Relaxed crystal structures

Ag4Zn (I4/m), relaxed in r2SCAN:
{"group": "I4/m", "cell": {"a": 6.381, "c": 4.089}, "sites": [["Zn", "2a", 0, 0, 0], ["Ag", "8h", 0.2018, 0.3962, 0]]}

Ag4Al (I4/m), relaxed in r2SCAN:
{"group": "I4/m", "cell": {"a": 6.389, "c": 4.11}, "sites": [["Al", "2a", 0, 0, 0], ["Ag", "8h", 0.2016, 0.3944, 0]]}

ZnAl4 (I4/m), relaxed in r2SCAN:
{"group": "I4/m", "cell": {"a": 6.303, "c": 3.967}, "sites": [["Zn", "2a", 0, 0, 0], ["Al", "8h", 0.2004, 0.3991, 0]]}

ZnAl4 (I4/m), relaxed in revTPSS:
{"group": "I4/m", "cell": {"a": 6.31, "c": 3.962}, "sites": [["Zn", "2a", 0, 0, 0], ["Al", "8h", 0.2014, 0.3989, 0]]}

MnAg4 (I4/m), relaxed in r2SCAN:
{"group": "I4/m", "cell": {"a": 6.482, "c": 4.03}, "sites": [["Mn", "2a", 0, 0, 0], ["Ag", "8h", 0.202, 0.3987, 0]]}

Cu4Zn (I4/m), relaxed in r2SCAN:
{"group": "I4/m", "cell": {"a": 5.696, "c": 3.641}, "sites": [["Zn", "2a", 0, 0, 0], ["Cu", "8h", 0.1983, 0.4006, 0]]}

TiZn4 (R-3m), relaxed in r2SCAN:
{"group": "R-3m", "cell": {"a": 4.187, "c": 14.507}, "sites": [["Ti", "3a", 0, 0, 0], ["Zn", "6c", 0, 0, 0.2041], ["Zn", "6c", 0, 0, 0.4083]]}

TiZn4 (I4/m), no spin, relaxed in r2SCAN:
{"group": "I4/m", "cell": {"a": 5.998, "c": 4.076}, "sites": [["Ti", "2a", 0, 0, 0], ["Zn", "8h", 0.1992, 0.4384, 0]]}

Ag4Zn (P213), relaxed in r2SCAN:
{"group": "P2_13", "cell": {"a": 6.954}, "sites": [["Ag", "4a", 0.0641, 0.0641, 0.0641], ["Ag", "12b", 0.0438, 0.8718, 0.7004], ["Zn", "4a", 0.6898, 0.6898, 0.6898]]}

Ag4Zn (Pnma), relaxed in r2SCAN:
{"group": "Pnma", "cell": {"a": 4.975, "b": 4.67, "c": 14.303}, "sites": [["Zn", "4c", 0.325, 0.25, 0.3978], ["Ag", "4c", 0.337, 0.25, 0.0021], ["Ag", "4c", 0.3207, 0.25, 0.2004], ["Ag", "4c", 0.3496, 0.25, 0.5965], ["Ag", "4c", 0.3416, 0.25, 0.803]]}
